Relaxed structures: V(110) on Sr-ended SrHfO3(010) (orthorhombic perovskite structure)

The metal film is strained to fit the substrate, and the learned potential PET-MAD placed it. DFT then relaxed the substrate's upper half and the film's two nearest planes, with the rest of the film rigid.

The substrate's slab alone (12 Hf, 36 O and 12 Sr atoms), relaxed in r2SCAN+rVV10:
60
Lattice="0 5.781 0 -17.2612 0 0 0 0 26.2051" pbc="T T F"
O -15.712 1.549 5.503
O -9.958 1.549 5.503
O -4.205 1.549 5.503
O -15.933 4.439 5.5
O -10.18 4.439 5.5
O -4.426 4.439 5.5
Hf -17.205 2.867 5.801
Hf -11.451 2.867 5.801
Hf -5.697 2.867 5.801
Hf -14.441 5.758 5.801
Hf -8.687 5.758 5.801
Hf -2.933 5.758 5.801
O -12.869 1.367 6.042
O -7.115 1.367 6.042
O -1.362 1.367 6.042
O -13.023 4.258 6.043
O -7.269 4.258 6.043
O -1.515 4.258 6.043
O -14.79 0.087 7.725
O -9.036 0.087 7.725
O -3.282 0.087 7.725
Sr -14.352 2.738 7.725
Sr -8.598 2.738 7.725
Sr -2.845 2.738 7.725
O -16.856 2.977 7.725
O -11.102 2.977 7.725
O -5.348 2.977 7.725
Sr -11.54 5.629 7.725
Sr -5.786 5.629 7.725
Sr -0.032 5.629 7.725
O -12.693 1.202 9.551
O -6.939 1.202 9.551
O -1.185 1.202 9.551
O -13.196 4.093 9.552
O -7.442 4.093 9.552
O -1.688 4.093 9.552
Hf -14.4 0.028 9.819
Hf -8.646 0.028 9.819
Hf -2.892 0.028 9.819
Hf -17.244 2.92 9.819
Hf -11.49 2.92 9.819
Hf -5.736 2.92 9.819
O -15.547 1.733 10.037
O -9.793 1.733 10.037
O -4.04 1.733 10.037
O -16.094 4.623 10.038
O -10.341 4.623 10.038
O -4.587 4.623 10.038
Sr -11.624 0.222 11.659
Sr -5.87 0.222 11.659
Sr -0.117 0.222 11.659
Sr -14.265 3.112 11.659
Sr -8.511 3.112 11.659
Sr -2.758 3.112 11.659
O -11.845 2.755 11.81
O -6.091 2.755 11.81
O -0.337 2.755 11.81
O -14.041 5.645 11.81
O -8.288 5.645 11.81
O -2.534 5.645 11.81

The strained film alone (64 V atoms), relaxed in r2SCAN+rVV10:
64
Lattice="0 5.781 0 -17.2612 0 0 0 0 26.2051" pbc="T T F"
V -13.187 1.088 14.211
V -8.871 1.088 14.212
V -4.556 1.088 14.211
V -0.241 1.088 14.211
V -15.344 2.533 14.212
V -11.029 2.533 14.211
V -6.714 2.533 14.211
V -2.399 2.533 14.211
V -13.187 3.978 14.211
V -8.871 3.978 14.212
V -4.556 3.978 14.212
V -0.241 3.978 14.211
V -15.344 5.423 14.212
V -11.029 5.423 14.211
V -6.714 5.423 14.211
V -2.399 5.423 14.211
V -15.345 1.088 16.189
V -11.03 1.088 16.189
V -6.715 1.088 16.189
V -2.399 1.088 16.189
V -13.187 2.534 16.189
V -8.872 2.534 16.189
V -4.557 2.534 16.189
V -0.242 2.534 16.189
V -15.345 3.979 16.189
V -11.03 3.979 16.189
V -6.715 3.979 16.189
V -2.399 3.979 16.189
V -13.187 5.424 16.189
V -8.872 5.424 16.189
V -4.557 5.424 16.189
V -0.242 5.424 16.189
V -13.186 1.089 18.277
V -8.871 1.089 18.277
V -4.556 1.089 18.277
V -0.24 1.089 18.277
V -15.344 2.535 18.277
V -11.029 2.535 18.277
V -6.713 2.535 18.277
V -2.398 2.535 18.277
V -13.186 3.98 18.277
V -8.871 3.98 18.277
V -4.556 3.98 18.277
V -0.24 3.98 18.277
V -15.344 5.425 18.277
V -11.029 5.425 18.277
V -6.713 5.425 18.277
V -2.398 5.425 18.277
V -15.344 1.089 20.381
V -11.029 1.089 20.381
V -6.713 1.089 20.381
V -2.398 1.089 20.381
V -13.186 2.535 20.381
V -8.871 2.535 20.381
V -4.556 2.535 20.381
V -0.24 2.535 20.381
V -15.344 3.98 20.381
V -11.029 3.98 20.381
V -6.713 3.98 20.381
V -2.398 3.98 20.381
V -13.186 5.425 20.381
V -8.871 5.425 20.381
V -4.556 5.425 20.381
V -0.24 5.425 20.381
